Relaxed point defects in HfInRh2 (I4/mmm)

Each is one defect in a periodic cell, named by the atoms that it adds and removes. Nearby atoms may have rearranged, and its site needn't be the most stable one. Unless it was free, the lattice is the bulk crystal's, which may come from another functional.

One In vacancy (Hf12In11Rh24), relaxed in r2SCAN:
47
Lattice="4.3538 -4.3538 7.0159 -4.3538 4.3538 7.0159 -13.0613 0 0" pbc="T T T"
Hf 0 0 0.001
Rh -10.908 0.005 1.743
Rh -2.153 -0.005 1.743
Rh -6.531 0 1.758
Hf -6.525 -2.177 3.508
Hf -2.086 -2.089 3.508
Hf 2.074 -2.084 3.508
In -8.723 0.004 3.508
In -4.338 -0.004 3.508
Hf -15.136 2.084 3.508
Hf -10.976 2.089 3.508
Hf -6.536 2.177 3.508
Rh -8.718 -2.168 5.239
Rh -4.344 2.168 5.239
Rh -4.343 -2.174 5.257
Rh -0.005 -2.155 5.27
Rh -10.908 0.005 5.273
Rh -6.531 0 5.258
Rh -2.153 -0.005 5.273
Rh -13.056 2.155 5.27
Rh -8.719 2.174 5.257
Hf 0.014 -4.339 7.01
In -6.529 -2.176 7
In -2.179 -2.178 7.032
In 2.177 -2.177 7.016
Hf -8.722 -0.014 7.022
Hf -4.34 0.014 7.022
Hf 0 0 7.015
In -10.882 2.178 7.032
In -6.533 2.176 7
In -2.177 2.177 7.016
Hf -13.075 4.339 7.01
Rh -8.703 -2.199 8.762
Rh -4.365 -2.18 8.775
Rh 0.01 -2.185 8.792
Rh -10.872 -0.012 8.797
Rh -6.531 0 8.772
Rh -2.189 0.012 8.797
Rh -13.071 2.185 8.792
Rh -8.697 2.18 8.775
Rh -4.359 2.199 8.762
In -8.678 0.009 10.524
In -4.384 -0.009 10.524
In 0 0 10.524
Rh -10.872 -0.012 12.251
Rh -6.531 0 12.276
Rh -2.189 0.012 12.251
